Relaxed structures: Fd-3m YNi2(100) on Pm-3n V3Si(100)

4 cells of YNi2(100) on 5 of V3Si(100), with [01-1] along [012]; the film is strained by +4.1% and +4.1% in the plane and −3.8% along its normal. The learned potential PET-MAD placed the film on the substrate, for up to three pairs of terminations. DFT then relaxed up to 6 Å on each side of the interface, with the rest of the substrate held and the rest of the film rigid, and the same atoms of each slab alone.

The interface (56 Ni, 25 Si, 75 V and 28 Y atoms), relaxed in r2SCAN+rVV10:
184
Lattice="4.6735 9.3469 0 -9.3469 4.6735 0 0 0 35.84" pbc="T T F"
Si -2.34 2.335 6.769
V -8.304 4.669 6.787
V -5.721 4.669 6.789
V -3.63 4.669 6.787
V -1.048 4.669 6.789
V 1.043 4.669 6.787
Si -7.014 7.008 6.769
Si -2.34 7.008 6.769
Si 2.333 7.008 6.769
V -5.721 9.343 6.789
V -3.63 9.342 6.787
V -1.048 9.343 6.789
V 1.043 9.342 6.787
V 3.626 9.343 6.789
Si -2.34 11.682 6.769
V -0.002 2.336 7.75
V -4.675 7.01 7.75
V -0.002 7.01 7.75
V -4.675 11.683 7.75
V -0.002 11.683 7.75
V -7.012 3.516 9.036
V -2.339 3.516 9.036
V -7.015 5.828 9.038
V -2.341 5.828 9.038
V 2.332 5.828 9.038
V -7.012 8.189 9.036
V -2.339 8.189 9.036
V 2.335 8.189 9.036
V -2.341 10.501 9.038
V 2.332 10.501 9.038
Si -4.676 4.672 9.067
Si -0.002 4.672 9.067
Si -4.676 9.345 9.067
Si -0.002 9.345 9.067
Si 4.671 9.345 9.067
V -4.673 2.336 10.163
V 0.001 2.336 10.163
V -4.673 7.009 10.163
V 0.001 7.009 10.163
V -4.673 11.683 10.163
Si -2.337 2.337 11.341
V -8.179 4.673 11.341
V -5.842 4.673 11.341
V -3.505 4.673 11.341
V -1.168 4.673 11.341
V 1.168 4.673 11.341
Si -7.01 7.01 11.341
Si -2.337 7.01 11.341
Si 2.337 7.01 11.341
V -5.842 9.347 11.341
V -3.505 9.347 11.341
V -1.168 9.347 11.341
V 1.168 9.347 11.341
V 3.505 9.347 11.341
Si -2.337 11.684 11.341
V -4.681 2.349 12.534
V -0.005 2.324 12.504
V -4.672 7.016 12.536
V 0 7.009 12.491
V -4.665 11.695 12.54
Si -4.659 4.674 13.648
Si 0.011 4.665 13.648
V 2.336 5.834 13.646
Si -4.675 9.362 13.621
Si 0.027 9.36 13.634
V -2.325 1.183 13.674
V -2.32 3.509 13.669
V -7.008 5.839 13.71
V -2.341 5.835 13.655
V -6.985 8.159 13.683
V -2.333 8.19 13.655
V 2.363 8.18 13.657
V -2.352 10.547 13.711
V -2.324 12.841 13.724
Si -4.669 14.001 13.665
V -0.023 6.994 14.84
V 0.045 2.321 14.875
V -4.623 2.356 15.019
V -4.664 6.987 14.992
V -4.711 11.698 15.095
V -3.465 9.33 15.84
Si -2.244 2.358 15.929
V -5.805 4.613 15.911
V -8.139 4.719 15.939
V -3.468 4.664 15.941
Si -2.328 6.992 15.921
Si 2.227 7.04 15.869
V -1.129 9.314 15.852
V -5.877 9.353 15.88
V 3.487 9.35 15.943
V -1.09 4.712 15.96
V 1.146 4.669 15.987
V 1.103 9.432 16
Si -6.973 7.013 16.05
Si -2.341 11.66 16.079
V 0.019 1.947 17.204
V -0.08 7.231 17.244
V -4.657 7.967 17.513
V -4.095 3.014 17.585
Ni -2.206 8.263 17.822
Ni -5.681 5.761 17.941
Ni -3.563 10.478 17.906
V -6.178 10.647 17.883
Ni -2.294 1.175 18.017
Ni -6.617 3.448 18.009
Ni -1.538 3.466 18.033
Ni 1.943 8.11 17.959
Ni 0.17 5.229 18.199
Y -4.676 13.127 18.553
Y -2.806 5.734 18.718
Y -0.582 10.165 18.77
Y -7.401 7.996 18.85
Ni -0.487 1.715 19.685
Ni -5.081 3.95 19.741
Ni -7.339 5.177 19.72
Ni -0.487 7.394 19.678
Ni -2.949 2.756 19.812
Ni 1.855 6.24 19.776
Ni -5.164 9.749 19.756
Ni -2.932 8.677 19.901
Y 2.002 9.144 20.473
Y -0.539 4.461 20.645
Y -5.081 6.88 20.616
Y -2.849 11.534 20.566
Ni -8.072 6.874 21.441
Ni -2.232 6.876 21.428
Ni -1.055 9.207 21.435
Ni -5.715 11.549 21.409
Ni 0.059 11.521 21.438
Ni -4.528 13.915 21.395
Ni -3.418 4.538 21.455
Ni -6.905 9.198 21.46
Y -1.69 2.136 22.302
Y -6.332 4.534 22.271
Y 0.686 6.9 22.264
Y -4.011 9.237 22.364
Ni 0.683 3.956 23.125
Ni -1.653 5.124 23.125
Ni -3.99 6.293 23.125
Ni -6.327 7.461 23.125
Ni 3.02 8.629 23.125
Ni 0.684 9.798 23.125
Ni -1.653 10.966 23.125
Ni -3.99 12.134 23.125
Y -3.99 3.372 23.978
Y -8.663 5.708 23.978
Y -1.653 8.045 23.978
Y -6.327 10.382 23.978
Ni -1.072 3.369 24.826
Ni -5.746 5.705 24.826
Ni 0.097 5.707 24.823
Ni -4.576 8.043 24.823
Ni 1.264 8.042 24.826
Ni -3.409 10.379 24.826
Ni 2.434 10.38 24.823
Ni -2.24 12.717 24.823
Y -2.821 5.709 25.656
Y -7.495 8.046 25.656
Y -0.485 10.382 25.656
Y -5.158 12.719 25.656
Ni -0.53 1.638 26.572
Ni -2.781 2.763 26.571
Ni -5.204 3.975 26.572
Ni -7.454 5.1 26.571
Ni 1.807 6.312 26.572
Ni -0.444 7.437 26.571
Ni -2.867 8.649 26.572
Ni -5.117 9.773 26.571
Y -0.486 4.534 27.322
Y -5.16 6.871 27.322
Y 1.85 9.208 27.322
Y -2.823 11.545 27.322
Ni -3.397 4.551 28.106
Ni -8.07 6.887 28.106
Ni -2.247 6.854 28.105
Ni -6.921 9.191 28.105
Ni -1.06 9.224 28.106
Ni 0.09 11.527 28.105
Ni -5.734 11.561 28.106
Ni -4.584 13.864 28.105
Y -1.651 2.197 29.087
Y -6.324 4.534 29.087
Y 0.686 6.87 29.087
Y -3.988 9.207 29.087

The strained slab of Fd-3m YNi2(100) alone (56 Ni and 28 Y atoms), relaxed in r2SCAN+rVV10:
84
Lattice="4.6735 9.3469 0 -9.3469 4.6735 0 0 0 24" pbc="T T F"
Ni -1.773 0.986 6.622
Ni -6.447 3.322 6.622
Ni -0.588 3.357 6.622
Ni -5.261 5.695 6.622
Ni 0.563 5.659 6.622
Ni -4.11 7.996 6.622
Ni 1.75 8.032 6.622
Ni -2.924 10.368 6.622
Y -2.351 5.674 6.939
Y -7.022 8.016 6.939
Y -0.013 10.349 6.939
Y -4.684 12.69 6.939
Ni 0.027 1.568 8.087
Ni -2.389 2.776 8.087
Ni -4.646 3.905 8.087
Ni -7.062 5.113 8.087
Ni 2.364 6.242 8.086
Ni -0.052 7.449 8.087
Ni -2.31 8.578 8.087
Ni -4.725 9.786 8.087
Y -0.012 4.509 8.889
Y -4.686 6.846 8.89
Y 2.324 9.182 8.89
Y -2.349 11.519 8.889
Ni -4.103 2.169 9.713
Ni -8.776 4.506 9.713
Ni -2.932 4.511 9.713
Ni -7.605 6.848 9.713
Ni -1.766 6.842 9.713
Ni -6.44 9.18 9.713
Ni -0.595 9.185 9.713
Ni -5.268 11.522 9.713
Y -1.18 2.173 10.585
Y -5.854 4.509 10.585
Y 1.156 6.846 10.585
Y -3.517 9.183 10.585
Ni 1.156 3.925 11.426
Ni -1.181 5.093 11.426
Ni -3.517 6.262 11.426
Ni -5.854 7.43 11.426
Ni 3.493 8.598 11.426
Ni 1.156 9.767 11.426
Ni -1.181 10.935 11.426
Ni -3.517 12.104 11.426
Y -3.517 3.341 12.28
Y -8.191 5.678 12.28
Y -1.181 8.014 12.28
Y -5.854 10.351 12.28
Ni -1.767 1.002 13.124
Ni -6.44 3.339 13.124
Ni -0.599 3.338 13.127
Ni -5.273 5.674 13.127
Ni 0.57 5.676 13.124
Ni -4.104 8.013 13.124
Ni 1.737 8.011 13.127
Ni -2.936 10.348 13.127
Y -2.349 5.678 13.958
Y -7.022 8.015 13.958
Y -0.012 10.351 13.958
Y -4.686 12.688 13.958
Ni -0.057 1.608 14.873
Ni -2.308 2.732 14.872
Ni -4.731 3.944 14.873
Ni -6.981 5.069 14.872
Ni 2.279 6.281 14.873
Ni 0.029 7.406 14.872
Ni -2.394 8.618 14.873
Ni -4.645 9.742 14.872
Y -0.014 4.504 15.624
Y -4.687 6.84 15.624
Y 2.323 9.177 15.624
Y -2.35 11.514 15.624
Ni -4.111 2.15 16.407
Ni -8.785 4.486 16.407
Ni -2.924 4.52 16.408
Ni -1.775 6.823 16.407
Ni -7.598 6.857 16.408
Ni -6.448 9.16 16.407
Ni -0.587 9.193 16.408
Ni -5.261 11.53 16.408
Y -1.178 2.166 17.388
Y -5.852 4.503 17.388
Y 1.158 6.84 17.388
Y -3.515 9.176 17.388

The interface (56 Ni, 25 Si, 75 V and 28 Y atoms), relaxed in r2SCAN+rVV10:
184
Lattice="4.6735 9.3469 0 -9.3469 4.6735 0 0 0 38.4" pbc="T T F"
V -0.003 2.335 7.683
V -4.676 7.009 7.683
V -0.003 7.009 7.683
V -4.676 11.682 7.683
V -0.003 11.682 7.683
Si -0.001 0.001 8.774
V -2.337 1.22 8.826
V -2.337 3.453 8.815
Si -4.674 4.674 8.774
Si -0.001 4.674 8.774
V -7.011 5.893 8.826
V -2.337 5.893 8.826
V 2.336 5.893 8.826
V -7.01 8.126 8.815
V -2.337 8.127 8.815
V 2.337 8.127 8.815
Si -4.674 9.348 8.774
Si -0.001 9.348 8.774
V -2.337 10.567 8.826
V -2.337 12.8 8.815
V -4.672 2.338 9.82
V 0.002 2.338 9.82
V -4.672 7.012 9.82
V 0.002 7.012 9.82
V -4.672 11.685 9.82
Si -2.336 2.339 11.12
V -8.167 4.675 11.092
V -5.849 4.676 11.092
V -3.494 4.675 11.092
V -1.175 4.676 11.092
V 1.18 4.676 11.092
Si -7.009 7.013 11.12
Si -2.336 7.013 11.12
Si 2.338 7.013 11.12
V -5.849 9.349 11.092
V -3.494 9.349 11.092
V -1.176 9.349 11.092
V 1.18 9.349 11.092
V 3.498 9.349 11.092
Si -2.336 11.686 11.12
V -4.671 2.337 12.257
V 0.002 2.337 12.257
V -4.671 7.01 12.257
V 0.002 7.01 12.257
V -4.671 11.684 12.257
V -7.004 3.52 13.404
V -2.328 3.505 13.421
Si -9.345 4.674 13.42
Si -4.669 4.677 13.406
Si 0 4.678 13.421
V -7.01 5.848 13.422
V -2.338 5.843 13.418
V 2.333 5.834 13.418
V -7.001 8.19 13.415
V -2.332 8.182 13.418
V 2.34 8.174 13.422
Si -4.669 9.346 13.423
Si -0.001 9.345 13.408
V -2.342 10.519 13.424
V 2.333 10.502 13.405
V -4.672 2.338 14.586
V 0.007 2.336 14.587
V -4.667 7.014 14.6
V -0.004 7.01 14.6
V -4.678 11.688 14.591
Si -2.337 2.345 15.691
V -5.838 4.683 15.716
V -3.494 4.662 15.713
Si -6.999 6.998 15.725
Si -2.336 7.012 15.701
Si 2.329 7.027 15.728
V 1.167 9.342 15.72
V -1.177 9.361 15.717
Si -2.335 11.677 15.695
V -8.186 4.676 15.755
V -1.165 4.671 15.764
V 1.154 4.686 15.758
V -5.824 9.339 15.761
V 3.515 9.346 15.755
V -3.507 9.354 15.771
V -4.671 2.337 17.05
V 0.008 2.35 17.019
V -4.677 11.674 17.031
V -4.664 7.012 17.1
V -0.012 7.012 17.099
V -7.046 3.561 17.859
Si -4.672 4.632 17.928
V -2.388 5.813 17.945
V 2.359 5.849 17.942
V -7.04 8.175 17.939
V -2.289 8.207 17.948
Si -0.002 9.391 17.931
V 2.383 10.471 17.864
Si 0.003 0.006 18.066
V -2.334 3.416 18.059
Si -0.051 4.648 18.056
V -6.919 5.881 18.074
V 2.248 8.148 18.073
Si -4.625 9.374 18.062
V -2.34 10.612 18.073
Ni -5.725 3.07 19.704
Ni -1.066 6.352 19.748
Ni -3.608 7.616 19.741
Ni 1.047 10.905 19.704
Ni -8.038 4.171 19.916
Ni 1.133 5.426 19.86
Ni -5.801 8.547 19.852
Ni 3.347 9.774 19.927
Y 0.549 2.513 20.194
Y -5.273 11.467 20.231
Y -3.607 4.769 20.563
Y -1.064 9.191 20.562
Ni -1.937 2.329 21.425
Ni -2.749 11.635 21.421
Ni -6.41 4.704 21.51
Ni -0.687 4.704 21.501
Ni -5.31 6.949 21.531
Ni 0.632 7.015 21.538
Ni -3.994 9.264 21.497
Ni 1.724 9.261 21.519
Y -7.019 9.304 22.186
Y -2.342 6.984 22.306
Y -0.007 11.657 22.286
Y -4.67 14.003 22.31
Ni -0.058 2.884 23.108
Ni -2.381 4.06 23.149
Ni -7.058 6.399 23.127
Ni 2.387 7.563 23.125
Ni -2.3 9.906 23.148
Ni -4.622 11.083 23.108
Ni -4.681 5.225 23.18
Ni -0.001 8.74 23.184
Y 0.025 5.8 23.95
Y -4.704 8.168 23.948
Y 2.324 10.489 23.974
Y -2.332 12.823 23.974
Ni -4.093 3.478 24.822
Ni -8.766 5.815 24.822
Ni -2.924 5.815 24.822
Ni -7.598 8.152 24.822
Ni -1.756 8.152 24.822
Ni -6.429 10.488 24.822
Ni -0.588 10.488 24.822
Ni -5.261 12.825 24.822
Y -1.172 3.478 25.676
Y -5.845 5.815 25.676
Y 1.165 8.152 25.676
Y -3.509 10.488 25.676
Ni 1.168 5.231 26.521
Ni -1.167 6.398 26.523
Ni -3.506 7.567 26.521
Ni -5.841 8.735 26.523
Ni 3.504 9.904 26.521
Ni 1.169 11.072 26.523
Ni -1.169 12.241 26.521
Ni -3.504 13.409 26.523
Y -3.509 4.647 27.354
Y -8.182 6.983 27.354
Y -1.172 9.32 27.354
Y -5.846 11.657 27.354
Ni -1.774 2.266 28.268
Ni -6.448 4.602 28.268
Ni -0.563 4.689 28.27
Ni 0.562 6.939 28.268
Ni -5.237 7.026 28.27
Ni -4.111 9.276 28.268
Ni 1.774 9.363 28.27
Ni -2.9 11.699 28.27
Y -2.336 6.98 29.02
Y -7.009 9.316 29.02
Y 0.001 11.653 29.02
Y -4.673 13.99 29.02
Ni 0.018 2.881 29.803
Ni -2.354 4.065 29.804
Ni -4.655 5.218 29.803
Ni -7.027 6.402 29.804
Ni 2.355 7.555 29.803
Ni -0.017 8.739 29.804
Ni -2.319 9.892 29.803
Ni -4.691 11.076 29.804
Y -0.001 5.808 30.784
Y -4.675 8.145 30.784
Y 2.335 10.482 30.784
Y -2.338 12.819 30.784

The slab of Pm-3n V3Si(100) alone (25 Si and 75 V atoms), relaxed in r2SCAN+rVV10:
100
Lattice="4.6735 9.3469 0 -9.3469 4.6735 0 0 0 24" pbc="T T F"
V -0.003 2.335 6.843
V -4.676 7.009 6.843
V -0.003 7.009 6.843
V -4.676 11.682 6.843
V -0.003 11.682 6.843
Si -0.001 0.001 7.934
Si -4.674 4.674 7.934
Si -0.001 4.674 7.934
Si -4.674 9.348 7.934
Si -0.001 9.348 7.934
V -2.337 1.22 7.985
V -2.337 3.453 7.974
V -7.011 5.893 7.985
V -2.337 5.893 7.985
V 2.336 5.893 7.985
V -7.01 8.126 7.974
V -2.337 8.127 7.974
V 2.337 8.127 7.974
V -2.337 10.567 7.985
V -2.337 12.8 7.974
V -4.672 2.338 8.979
V 0.002 2.338 8.979
V -4.672 7.012 8.979
V 0.002 7.012 8.979
V -4.672 11.685 8.979
Si -2.336 2.339 10.28
V -8.167 4.675 10.252
V -5.849 4.676 10.252
V -3.494 4.675 10.252
V -1.175 4.676 10.252
V 1.18 4.676 10.252
Si -7.009 7.013 10.28
Si -2.336 7.013 10.28
Si 2.338 7.013 10.28
V -5.849 9.349 10.252
V -3.494 9.349 10.252
V -1.176 9.349 10.252
V 1.18 9.349 10.252
V 3.498 9.349 10.252
Si -2.336 11.686 10.28
V -4.671 2.337 11.417
V 0.002 2.337 11.417
V -4.671 7.01 11.417
V 0.002 7.01 11.417
V -4.671 11.684 11.417
V -6.996 3.508 12.584
V -2.322 3.508 12.586
Si -9.345 4.675 12.581
Si -4.671 4.673 12.581
Si 0.002 4.675 12.581
V -7.02 5.839 12.583
V -2.348 5.839 12.588
V 2.327 5.841 12.584
V -6.995 8.183 12.586
V -2.323 8.183 12.582
V 2.352 8.182 12.588
Si -4.671 9.348 12.582
Si 0.002 9.348 12.581
V -2.347 10.515 12.588
V 2.327 10.515 12.587
V -4.671 2.337 13.76
V 0.001 2.338 13.759
V -4.671 7.01 13.754
V 0.004 7.012 13.76
V -4.672 11.686 13.757
Si -2.335 2.338 14.882
V -8.179 4.666 14.904
V -5.836 4.683 14.904
V -3.521 4.663 14.907
V -1.15 4.683 14.906
V 1.165 4.668 14.903
Si -7.008 7.015 14.872
Si -2.334 7.005 14.875
Si 2.34 7.017 14.878
V -3.512 9.335 14.907
V 1.154 9.339 14.904
V -5.829 9.36 14.908
V -1.162 9.355 14.903
V 3.526 9.36 14.905
Si -2.335 11.681 14.871
V 0.013 2.34 16.229
V -4.676 7.01 16.231
V 0.002 7.01 16.228
V -4.665 11.686 16.23
V -0.009 11.684 16.23
V -7.013 3.594 17.079
V -2.337 3.647 17.078
V -2.336 5.71 17.082
V 2.346 5.732 17.076
V -6.999 5.757 17.082
V -7.006 8.28 17.086
V -2.344 8.284 17.078
V 2.339 8.322 17.082
V -2.334 10.414 17.084
V 2.341 10.372 17.078
Si -9.327 4.679 17.245
Si -4.686 4.671 17.246
Si 0.013 4.677 17.244
Si -4.67 9.349 17.248
Si -0.011 9.346 17.244

The interface (56 Ni, 25 Si, 75 V and 28 Y atoms), relaxed in r2SCAN+rVV10:
184
Lattice="4.6735 9.3469 0 -9.3469 4.6735 0 0 0 35.84" pbc="T T F"
V -0.003 2.335 6.618
V -4.676 7.009 6.618
V -0.003 7.009 6.618
V -4.676 11.682 6.618
V -0.003 11.682 6.618
Si -0.001 0.001 7.709
Si -4.674 4.674 7.709
Si -0.001 4.674 7.709
Si -4.674 9.348 7.709
Si -0.001 9.348 7.709
V -2.337 1.22 7.761
V -2.337 3.453 7.75
V -7.011 5.893 7.761
V -2.337 5.893 7.761
V 2.336 5.893 7.761
V -7.01 8.126 7.75
V -2.337 8.127 7.75
V 2.337 8.127 7.75
V -2.337 10.567 7.761
V -2.337 12.8 7.75
V -4.672 2.338 8.755
V 0.002 2.338 8.755
V -4.672 7.012 8.755
V 0.002 7.012 8.755
V -4.672 11.685 8.755
V -8.167 4.675 10.028
V -5.849 4.676 10.028
V -3.494 4.675 10.028
V -1.175 4.676 10.028
V 1.18 4.676 10.028
V -5.849 9.349 10.028
V -3.494 9.349 10.028
V -1.176 9.349 10.028
V 1.18 9.349 10.028
V 3.498 9.349 10.028
Si -2.336 2.339 10.056
Si -7.009 7.013 10.056
Si -2.336 7.013 10.056
Si 2.338 7.013 10.056
Si -2.336 11.686 10.056
V -4.671 2.337 11.193
V 0.002 2.337 11.193
V -4.671 7.01 11.193
V 0.002 7.01 11.193
V -4.671 11.684 11.193
V -7.011 3.534 12.325
V -2.332 8.177 12.349
Si -0.001 9.342 12.318
Si -4.68 9.358 12.347
V -2.35 10.523 12.33
Si -0.005 0.012 12.364
V -2.345 1.171 12.357
V -2.323 3.523 12.353
Si -4.677 4.688 12.354
Si -0.001 4.679 12.374
V -2.339 5.844 12.355
V 2.32 5.845 12.381
V -7.025 5.865 12.375
V -7.011 8.198 12.361
V 2.346 8.181 12.358
V -4.674 2.35 13.487
V -0.007 2.352 13.543
V -4.682 7.029 13.526
V 0.007 7.014 13.533
V -4.698 11.7 13.523
V 1.186 9.344 14.609
V -1.182 9.37 14.594
Si -2.352 11.723 14.577
Si -2.336 2.355 14.666
V -8.201 4.707 14.704
V -5.841 4.736 14.684
V -3.508 4.685 14.688
V -1.161 4.706 14.726
Si -7.023 7.05 14.707
Si -2.332 7.032 14.66
Si 2.321 7.02 14.727
V -3.523 9.348 14.658
V -5.853 9.382 14.688
V 3.507 9.364 14.713
V 1.142 4.693 14.756
V -4.69 2.401 15.858
V -4.664 7.043 15.907
V -4.693 11.687 15.934
V -0.038 2.385 15.959
V 0.014 7.057 16.01
Si 0.003 9.439 16.749
V -7.003 3.576 16.817
V -2.355 10.502 16.759
V -2.299 5.879 16.921
V -2.268 8.233 16.931
Si -4.701 9.347 16.942
Si -0.022 0.039 17.035
V -2.396 3.511 16.959
Si -4.658 4.719 16.997
V -7.024 5.924 17.03
V -7.058 8.179 17.047
V 2.36 8.193 17.023
V 2.254 10.551 16.958
Si -0.015 4.716 17.071
V 2.329 5.879 17.101
Y -0.684 11.553 18.819
Y -4.168 7.157 18.911
Y -4.029 11.415 18.877
Y -0.529 2.457 18.961
Ni -8.163 4.635 19.04
Ni -5.78 4.873 19.005
Ni -1.219 5.466 19.09
Ni 3.376 9.064 19.109
Ni -5.891 9.17 19.093
Y -0.012 7.996 19.16
Ni 1.075 4.828 19.259
Ni -2.399 9.345 19.444
Ni 1.629 10.635 19.428
Y -7.24 6.721 20.23
Y -3.24 4.136 20.322
Y 2.85 6.735 20.375
Ni -6.359 4.049 21.142
Ni -4.217 9.068 21.106
Ni -0.52 4.091 21.201
Ni 0.421 6.32 21.227
Ni 1.746 8.973 21.219
Ni -1.78 1.835 21.345
Ni -5.02 6.22 21.307
Ni -2.941 11.142 21.281
Y -2.188 7.033 21.646
Y -4.558 13.708 21.771
Y -0.185 10.848 21.913
Y -7.014 8.943 22.115
Ni 0.071 2.399 22.835
Ni -4.766 10.689 22.845
Ni -2.336 3.562 22.929
Ni -4.634 4.58 22.896
Ni -6.988 5.909 22.919
Ni 2.256 7.108 22.937
Ni 0.01 8.213 22.877
Ni -2.469 9.441 22.91
Y -0.197 5.355 23.708
Y -4.618 7.612 23.674
Y 2.348 9.988 23.732
Y -2.375 12.359 23.708
Ni -4.117 2.98 24.548
Ni -8.79 5.317 24.548
Ni -2.948 5.317 24.548
Ni -7.622 7.654 24.548
Ni -1.78 7.654 24.548
Ni -6.454 9.991 24.548
Ni -0.612 9.991 24.548
Ni -5.285 12.327 24.548
Y -1.196 2.98 25.415
Y -5.87 5.317 25.415
Y 1.14 7.653 25.415
Y -3.533 9.99 25.415
Ni 1.169 4.72 26.263
Ni -1.22 5.914 26.264
Ni -3.504 7.057 26.263
Ni -5.894 8.251 26.264
Ni 3.506 9.393 26.263
Ni 1.117 10.587 26.264
Ni -1.168 11.73 26.263
Ni -3.557 12.924 26.264
Y -3.533 4.149 27.079
Y -8.207 6.486 27.079
Y -1.196 8.822 27.079
Y -5.87 11.159 27.079
Ni -1.796 1.784 27.893
Ni -6.469 4.121 27.893
Ni -0.6 4.176 27.892
Ni -5.274 6.513 27.892
Ni 0.541 6.457 27.893
Ni -4.132 8.794 27.893
Ni 1.737 8.85 27.892
Ni -2.937 11.186 27.892
Y -2.373 6.489 29.015
Y -7.046 8.826 29.015
Y -0.036 11.162 29.015
Y -4.709 13.499 29.015
Ni 0.022 2.369 29.358
Ni -2.418 3.59 29.36
Ni -4.651 4.706 29.358
Ni -7.091 5.927 29.36
Ni 2.359 7.043 29.358
Ni -0.081 8.263 29.36
Ni -2.315 9.38 29.358
Ni -4.755 10.6 29.36

The strained slab of Fd-3m YNi2(100) alone (56 Ni and 28 Y atoms), relaxed in r2SCAN+rVV10:
84
Lattice="4.6735 9.3469 0 -9.3469 4.6735 0 0 0 25.6" pbc="T T F"
Y -6.643 4.161 6.942
Y 0.417 6.612 7.055
Y -1.2 3.375 7.934
Y -3.546 10.366 7.906
Ni 1.09 4.956 8.736
Ni -1.317 6.16 8.735
Ni -1.254 11.976 8.725
Ni -3.638 13.17 8.722
Ni -1.018 0.601 8.777
Ni -3.535 1.859 8.778
Ni -3.36 7.62 8.78
Ni -5.863 8.87 8.78
Y -3.932 4.804 9.231
Y -7.766 6.72 9.224
Y 3.147 7.109 9.312
Y -0.824 9.093 9.308
Ni -6.477 4.512 10.285
Ni 0.542 6.867 10.269
Ni -5.227 7.011 10.332
Ni 1.778 9.338 10.318
Ni -2.997 11.478 10.344
Ni -1.757 2.273 10.357
Ni -0.657 4.473 10.358
Ni -4.092 9.288 10.355
Y -2.364 6.914 11.158
Y -7.029 9.242 11.157
Y 0.009 11.616 11.154
Y -4.687 13.97 11.152
Ni -0.001 2.804 12
Ni -2.387 3.997 11.999
Ni -4.704 5.158 11.99
Ni -7.028 6.319 11.989
Ni 2.306 7.494 11.997
Ni -0.017 8.655 11.998
Ni -2.334 9.814 11.997
Ni -4.726 11.01 11.997
Y -0.031 5.728 12.841
Y -2.371 12.732 12.838
Y -4.698 8.077 12.874
Y 2.31 10.407 12.871
Ni -4.119 3.395 13.679
Ni -8.792 5.732 13.679
Ni -2.95 5.732 13.679
Ni -7.624 8.069 13.679
Ni -1.782 8.069 13.679
Ni -6.455 10.405 13.679
Ni -0.613 10.405 13.679
Ni -5.287 12.742 13.679
Y -1.198 3.395 14.547
Y -5.872 5.732 14.547
Y 1.139 8.069 14.547
Y -3.535 10.405 14.547
Ni 1.167 5.135 15.395
Ni -1.222 6.329 15.395
Ni -3.506 7.472 15.395
Ni -5.895 8.666 15.395
Ni 3.504 9.808 15.395
Ni 1.115 11.002 15.395
Ni -1.169 12.145 15.395
Ni -3.558 13.339 15.395
Y -3.535 4.564 16.21
Y -8.208 6.9 16.21
Y -1.198 9.237 16.21
Y -5.872 11.574 16.21
Ni -1.797 2.199 17.025
Ni -6.471 4.536 17.025
Ni -0.602 4.591 17.023
Ni -5.275 6.928 17.023
Ni 0.539 6.872 17.025
Ni -4.134 9.209 17.025
Ni 1.735 9.264 17.023
Ni -2.939 11.601 17.023
Y -2.374 6.904 18.146
Y -7.048 9.241 18.146
Y -0.037 11.577 18.146
Y -4.711 13.914 18.146
Ni 0.02 2.784 18.49
Ni -2.42 4.005 18.491
Ni -4.653 5.121 18.49
Ni -7.093 6.342 18.491
Ni 2.357 7.458 18.49
Ni -0.083 8.678 18.491
Ni -2.316 9.794 18.49
Ni -4.756 11.015 18.491
